Relaxed crystal structures

NaTiO(PO4) (Cc), relaxed in r2SCAN+rVV10:
{"group": "Cc", "cell": {"a": 6.563, "b": 8.495, "c": 7.026, "beta": 114.76}, "sites": [["Na", "4a", 0, 0.17, 0.25], ["Ti", "4a", 0.5016, 0.0042, 0.5055], ["P", "4a", 0.0015, 0.1799, 0.7443], ["O", "4a", 0.501, 0.0694, 0.7427], ["O", "4a", 0.1831, 0.0704, 0.8972], ["O", "4a", 0.8195, 0.9289, 0.0891], ["O", "4a", 0.4046, 0.2177, 0.3681], ["O", "4a", 0.5973, 0.7838, 0.6207]]}

Hg2Ti2O(PO4)2 (I4/m), relaxed in r2SCAN+rVV10:
{"group": "I4/m", "cell": {"a": 6.187, "c": 12.406}, "sites": [["Hg", "4e", 0, 0, 0.3876], ["Ti", "4e", 0, 0, 0.1453], ["P", "4d", 0, 0.5, 0.25], ["O", "2a", 0, 0, 0], ["O", "16i", 0.0234, 0.3034, 0.1758]]}

Li5TiP3 (C2/m), relaxed in r2SCAN+rVV10:
{"group": "C2/m", "cell": {"a": 5.873, "b": 17.672, "c": 5.871, "beta": 88.84}, "sites": [["Ti", "4g", 0, 0.0893, 0], ["Li", "4g", 0, 0.2569, 0], ["Li", "4g", 0, 0.4175, 0], ["Li", "4h", 0, 0.0825, 0.5], ["Li", "4h", 0, 0.2502, 0.5], ["Li", "4h", 0, 0.4166, 0.5], ["P", "4i", 0.2235, 0, 0.2223], ["P", "8j", 0.2347, 0.1622, 0.7605]]}

K2TiP2 (Ibam), relaxed in r2SCAN+rVV10:
{"group": "Ibam", "cell": {"a": 7.021, "b": 12.932, "c": 6.33}, "sites": [["Ti", "4a", 0, 0, 0.25], ["P", "8j", 0.1806, 0.097, 0], ["K", "8j", 0.1468, 0.3481, 0]]}

Li5TiP3 (Imm2), relaxed in r2SCAN+rVV10:
{"group": "Imm2", "cell": {"a": 4.108, "b": 12.306, "c": 5.915}, "sites": [["Ti", "2a", 0, 0, 0], ["Li", "2a", 0, 0, 0.5063], ["Li", "4d", 0, 0.3362, 0.0223], ["Li", "4d", 0, 0.3207, 0.5185], ["P", "2b", 0, 0.5, 0.7315], ["P", "4d", 0, 0.1563, 0.7785]]}

Li4TiCuP3 (Imm2), relaxed in r2SCAN+rVV10:
{"group": "Imm2", "cell": {"a": 4.03, "b": 12.311, "c": 5.696}, "sites": [["Ti", "2a", 0, 0, 0], ["Cu", "2a", 0, 0, 0.5064], ["Li", "4d", 0, 0.3374, 0.0081], ["Li", "4d", 0, 0.3218, 0.5093], ["P", "2b", 0, 0.5, 0.746], ["P", "4d", 0, 0.1535, 0.7606]]}
